Relaxed surfaces of MgHf3N4 (Pm-3m)

Miller indices refer to the conventional cell with roughly a = 4.5 Å. A slab's termination, or an adsorbate's site, needn't be the most stable one. Unless it was free, the lattice is the bulk crystal's, which may come from another functional.

A (100) slab with O added as an adsorbate (12 Hf, 4 Mg, 16 N and 1 O atoms), relaxed in RPBE with the first 16 atoms held:
33
Lattice="4.5379 4.5379 0 -4.5379 4.5379 0 0 0 21.8069" pbc="T T F"
Mg 0 0 6.256
N 0 2.269 6.275
N -2.269 4.538 6.275
Mg 0 4.538 6.256
N 2.269 4.538 6.275
N 0 6.807 6.275
Hf -2.269 2.269 6.36
Hf 2.269 2.269 6.36
N 0 0 8.519
N -2.269 2.269 8.519
Hf 0 2.269 8.519
N 2.269 2.269 8.519
Hf -2.269 4.538 8.519
N 0 4.538 8.519
Hf 2.269 4.538 8.519
Hf 0 6.807 8.519
Hf 2.269 2.334 10.766
N -2.269 4.538 10.848
Mg 0.039 4.538 10.817
N 2.269 4.538 10.76
Mg 4.498 4.538 10.817
Hf 2.269 6.742 10.766
N 0 2.269 10.864
N 0 6.807 10.864
Hf -2.269 4.538 12.939
Hf 0 2.269 12.975
Hf 0 6.807 12.975
N -2.269 2.293 13.08
N -4.491 4.538 13.095
N -0.047 4.538 13.095
N -2.269 6.783 13.08
Hf 2.269 4.538 13.57
O 2.269 4.538 15.366

A (100) slab with O added as an adsorbate (12 Hf, 4 Mg, 16 N and 1 O atoms), relaxed in RPBE with the first 16 atoms held:
33
Lattice="4.5379 4.5379 0 -4.5379 4.5379 0 0 0 21.8069" pbc="T T F"
Mg 0 0 6.256
N 0 2.269 6.275
N -2.269 4.538 6.275
Mg 0 4.538 6.256
N 2.269 4.538 6.275
N 0 6.807 6.275
Hf -2.269 2.269 6.36
Hf 2.269 2.269 6.36
N 0 0 8.519
N -2.269 2.269 8.519
Hf 0 2.269 8.519
N 2.269 2.269 8.519
Hf -2.269 4.538 8.519
N 0 4.538 8.519
Hf 2.269 4.538 8.519
Hf 0 6.807 8.519
Mg -0.01 0.01 10.763
Hf -2.21 2.21 10.765
Hf 2.202 2.336 10.761
N -2.245 4.546 10.803
Mg 0.022 4.516 10.826
N -0.008 6.783 10.803
N -0.008 2.274 10.894
N 2.264 4.546 10.894
N -2.387 2.387 12.917
N -4.459 4.459 12.876
Hf -2.293 4.556 12.887
Hf -0.019 6.831 12.887
N 2.243 2.295 13.178
N -0.017 4.555 13.18
Hf -0.09 2.198 13.276
Hf 2.34 4.627 13.276
O -1.145 1.145 14.695

A (100) slab with O added as an adsorbate (12 Hf, 4 Mg, 16 N and 1 O atoms), relaxed in RPBE with the first 16 atoms held:
33
Lattice="4.5379 4.5379 0 -4.5379 4.5379 0 0 0 21.8069" pbc="T T F"
N 0 0 6.238
N -2.269 2.269 6.164
N 2.269 2.269 6.164
N 0 4.538 6.238
Hf 0 2.269 6.392
Hf -2.269 4.538 6.392
Hf 2.269 4.538 6.392
Hf 0 6.807 6.392
Mg 0 0 8.519
Hf -2.269 2.269 8.519
N 0 2.269 8.519
Hf 2.269 2.269 8.519
N -2.269 4.538 8.519
Mg 0 4.538 8.519
N 2.269 4.538 8.519
N 0 6.807 8.519
N 0 0 10.747
N 0 4.538 10.747
N -2.269 2.269 10.797
Hf -0.027 2.269 10.858
N 2.269 2.269 10.901
Hf -2.269 4.511 10.858
Hf 2.269 4.565 10.858
Hf 0.027 6.807 10.858
N 0.05 2.269 13.002
N 2.269 4.488 13.002
N -2.269 4.588 13.002
N -0.05 6.807 13.002
Hf 2.269 2.269 13.055
Mg 0 0 13.155
Mg 0 4.538 13.155
Hf -2.269 2.269 13.521
O -2.269 2.269 15.315

A (100) slab (12 Hf, 4 Mg and 16 N atoms), relaxed in RPBE with the first 16 atoms held:
32
Lattice="4.5379 4.5379 0 -4.5379 4.5379 0 0 0 21.8069" pbc="T T F"
Mg 0 0 6.256
N 0 2.269 6.275
N -2.269 4.538 6.275
Mg 0 4.538 6.256
N 2.269 4.538 6.275
N 0 6.807 6.275
Hf -2.269 2.269 6.36
Hf 2.269 2.269 6.36
N 0 0 8.519
N -2.269 2.269 8.519
Hf 0 2.269 8.519
N 2.269 2.269 8.519
Hf -2.269 4.538 8.519
N 0 4.538 8.519
Hf 2.269 4.538 8.519
Hf 0 6.807 8.519
Mg 0 0 10.749
Mg 0 4.538 10.749
Hf -2.269 2.269 10.753
N 0 2.269 10.83
Hf 2.269 2.269 10.753
N -2.269 4.538 10.83
N 2.269 4.538 10.83
N 0 6.807 10.83
Hf 0 2.269 12.93
Hf -2.269 4.538 12.929
Hf 2.269 4.538 12.93
Hf 0 6.807 12.93
N 0 0 13.081
N -2.269 2.269 13.139
N 2.269 2.269 13.139
N 0 4.538 13.081

A (100) slab with CO added as an adsorbate (1 C, 12 Hf, 4 Mg, 16 N and 1 O atoms), relaxed in RPBE with the first 16 atoms held:
34
Lattice="4.5379 4.5379 0 -4.5379 4.5379 0 0 0 21.8069" pbc="T T F"
Mg 0 0 6.256
N 0 2.269 6.275
N -2.269 4.538 6.275
Mg 0 4.538 6.256
N 2.269 4.538 6.275
N 0 6.807 6.275
Hf -2.269 2.269 6.36
Hf 2.269 2.269 6.36
N 0 0 8.519
N -2.269 2.269 8.519
Hf 0 2.269 8.519
N 2.269 2.269 8.519
Hf -2.269 4.538 8.519
N 0 4.538 8.519
Hf 2.269 4.538 8.519
Hf 0 6.807 8.519
Mg 0 0.011 10.77
Hf -2.236 2.269 10.765
N 0 2.269 10.82
Hf 2.236 2.269 10.765
N -2.269 4.538 10.834
Mg 0 4.527 10.77
N 2.269 4.538 10.834
N 0 6.807 10.817
Hf -2.269 4.538 12.94
Hf 2.27 4.539 12.94
Hf 0 6.807 12.908
Hf 0.001 2.27 13.073
N 0 4.562 13.051
N -2.242 6.808 13.11
N 2.245 6.807 13.112
N 0 9.053 13.051
C 0.037 2.269 15.418
O 0.073 2.267 16.58

A (100) slab with CO added as an adsorbate (1 C, 12 Hf, 4 Mg, 16 N and 1 O atoms), relaxed in RPBE with the first 16 atoms held:
34
Lattice="4.5379 4.5379 0 -4.5379 4.5379 0 0 0 21.8069" pbc="T T F"
N 0 0 6.238
N -2.269 2.269 6.164
N 2.269 2.269 6.164
N 0 4.538 6.238
Hf 0 2.269 6.392
Hf -2.269 4.538 6.392
Hf 2.269 4.538 6.392
Hf 0 6.807 6.392
Mg 0 0 8.519
Hf -2.269 2.269 8.519
N 0 2.269 8.519
Hf 2.269 2.269 8.519
N -2.269 4.538 8.519
Mg 0 4.538 8.519
N 2.269 4.538 8.519
N 0 6.807 8.519
N -0.001 0 10.737
N 0 4.538 10.737
Hf 0.021 2.269 10.792
Hf 2.269 4.517 10.792
Hf -2.269 4.559 10.792
N -2.268 6.806 10.841
Hf -0.022 6.806 10.792
N -2.269 2.269 10.863
Hf -2.27 2.27 12.974
N -0.024 2.268 13.017
N -2.269 4.513 13.016
N 2.269 4.561 13.018
N 0.023 6.806 13.017
Mg -4.537 4.538 13.062
Mg 0.002 4.537 13.062
Hf -2.268 6.805 13.089
C -2.259 6.783 15.405
O -2.252 6.762 16.565
